Relaxed point defects in YZrNi2 (P21/m)

Each is one defect in a periodic cell, named by the atoms that it adds and removes. Nearby atoms may have rearranged, and its site needn't be the most stable one. Unless it was free, the lattice is the bulk crystal's, which may come from another functional.

One Y vacancy (Ni24Y11Zr12), relaxed in r2SCAN:
47
Lattice="7.3679 0 -6.6604 -5.1255 8.5541 0.012 8.0087 0 6.6245" pbc="T T T"
Ni 3.623 7.419 -5.584
Ni 5.021 1.058 -5.101
Ni 5.038 5.345 -5
Y 2.483 5.261 -3.808
Y 7.505 5.453 -3.796
Y 9.836 3.048 -2.93
Y 5.063 3.088 -2.887
Y -0.075 7.564 -2.874
Y 4.706 7.693 -2.933
Ni 2.38 3.185 -1.676
Ni 7.42 7.513 -1.675
Ni 7.415 3.261 -1.523
Ni 2.311 7.446 -1.518
Ni 3.786 1.07 -1.193
Ni -1.33 5.339 -1.197
Ni 3.802 5.346 -1.242
Ni 8.892 5.356 -1.214
Ni 8.852 1.074 -1.068
Zr 11.524 5.31 -0.483
Zr 1.236 1.065 -0.4
Zr 6.361 1.072 -0.377
Zr 11.497 1.065 -0.446
Zr 1.281 5.332 -0.419
Zr 6.376 5.398 -0.444
Zr -1.232 3.216 0.412
Zr 3.9 3.245 0.38
Zr 9.007 3.226 0.423
Zr -1.236 7.468 0.377
Zr 3.879 7.456 0.448
Zr 9.021 7.459 0.387
Ni 1.378 3.245 1.1
Ni 11.643 3.209 1.145
Ni 6.493 3.228 1.172
Ni 1.365 7.483 1.187
Ni 6.508 7.473 1.188
Ni 2.861 1.08 1.532
Ni 7.914 1.073 1.666
Ni 2.757 5.338 1.706
Ni 7.926 5.35 1.667
Y 5.297 1.076 2.841
Y 10.476 1.071 2.831
Y 5.316 5.33 2.86
Y 7.814 3.194 3.807
Y 2.686 7.497 3.82
Ni 5.19 3.185 4.971
Ni 5.252 7.49 4.953
Ni 6.662 1.065 5.487

One Zr vacancy (Ni24Y12Zr11), relaxed in r2SCAN:
47
Lattice="7.3679 0 -6.6604 -5.1255 8.5541 0.012 8.0087 0 6.6245" pbc="T T T"
Ni 3.603 7.502 -5.488
Ni 5.049 5.393 -5.055
Ni 4.999 1.058 -4.969
Y 7.497 1.053 -3.771
Y 2.456 5.377 -3.79
Y 9.986 3.197 -2.86
Y 4.904 3.153 -2.818
Y -0.233 7.504 -2.833
Y 4.893 7.517 -2.832
Ni 7.447 7.489 -1.689
Ni 2.289 3.216 -1.648
Ni 7.316 3.1 -1.516
Ni 2.191 7.587 -1.507
Ni 8.865 5.32 -1.222
Ni 8.821 1.077 -1.116
Ni 3.752 5.345 -1.15
Ni -1.356 5.365 -1.139
Zr 1.23 1.056 -0.451
Zr 11.476 1.087 -0.476
Zr 6.351 5.341 -0.461
Zr 11.514 5.338 -0.461
Ni 6.358 1.065 -0.436
Zr 1.225 5.354 -0.438
Zr 3.851 3.108 0.351
Zr -1.263 3.189 0.419
Zr 8.994 3.247 0.406
Zr 3.863 7.465 0.412
Zr 8.977 7.458 0.388
Zr -1.256 7.613 0.356
Ni 6.444 3.12 0.962
Ni 1.323 7.567 0.988
Ni 1.335 3.184 1.148
Ni 6.455 7.478 1.134
Ni 11.602 3.216 1.155
Ni 7.889 1.074 1.502
Ni 2.771 5.322 1.583
Ni 7.879 5.324 1.639
Ni 2.701 1.078 1.695
Y 5.334 1.081 2.717
Y 10.382 1.064 2.785
Y 5.301 5.277 2.791
Y 0.151 5.377 2.797
Y 7.791 3.188 3.738
Y 2.648 7.484 3.744
Ni 5.216 3.2 4.959
Ni 5.179 7.476 4.981
Ni 6.632 1.054 5.44

One Ni vacancy (Ni23Y12Zr12), relaxed in r2SCAN:
47
Lattice="7.3679 0 -6.6604 -5.1255 8.5541 0.012 8.0087 0 6.6245" pbc="T T T"
Ni 3.606 7.456 -5.477
Ni 5.041 1.066 -4.984
Ni 5.045 5.341 -5.012
Y 7.597 1.069 -3.831
Y 2.44 5.331 -3.806
Y 7.562 5.376 -3.819
Y 4.933 3.212 -2.85
Y 10.028 3.288 -2.821
Y 4.906 7.415 -2.806
Y -0.197 7.473 -2.846
Ni 7.47 3.213 -1.671
Ni 2.341 7.481 -1.659
Ni 7.468 7.49 -1.677
Ni 2.331 3.195 -1.636
Ni 3.789 1.071 -1.211
Ni 8.923 1.071 -1.229
Ni 3.772 5.333 -1.151
Ni -1.347 5.351 -1.151
Ni 8.906 5.355 -1.169
Zr 11.527 1.07 -0.467
Zr 1.304 1.067 -0.356
Zr 6.39 1.072 -0.446
Zr 6.384 5.342 -0.427
Zr 11.52 5.337 -0.442
Zr 1.255 5.361 -0.421
Zr -1.24 3.181 0.415
Zr 3.854 3.216 0.387
Zr 8.987 3.195 0.41
Zr -1.263 7.474 0.394
Zr 3.86 7.502 0.42
Zr 9.006 7.503 0.397
Ni 11.615 3.2 1.14
Ni 6.479 7.486 1.145
Ni 1.355 3.237 1.167
Ni 6.443 3.192 1.158
Ni 1.322 7.505 1.173
Ni 7.919 5.338 1.625
Ni 2.784 5.359 1.638
Ni 7.885 1.072 1.656
Y 5.292 1.07 2.838
Y 10.445 1.069 2.805
Y 5.323 5.332 2.819
Y 7.815 3.189 3.795
Y 2.693 7.5 3.812
Ni 5.229 3.206 4.964
Ni 5.222 7.492 4.994
Ni 6.702 1.067 5.448
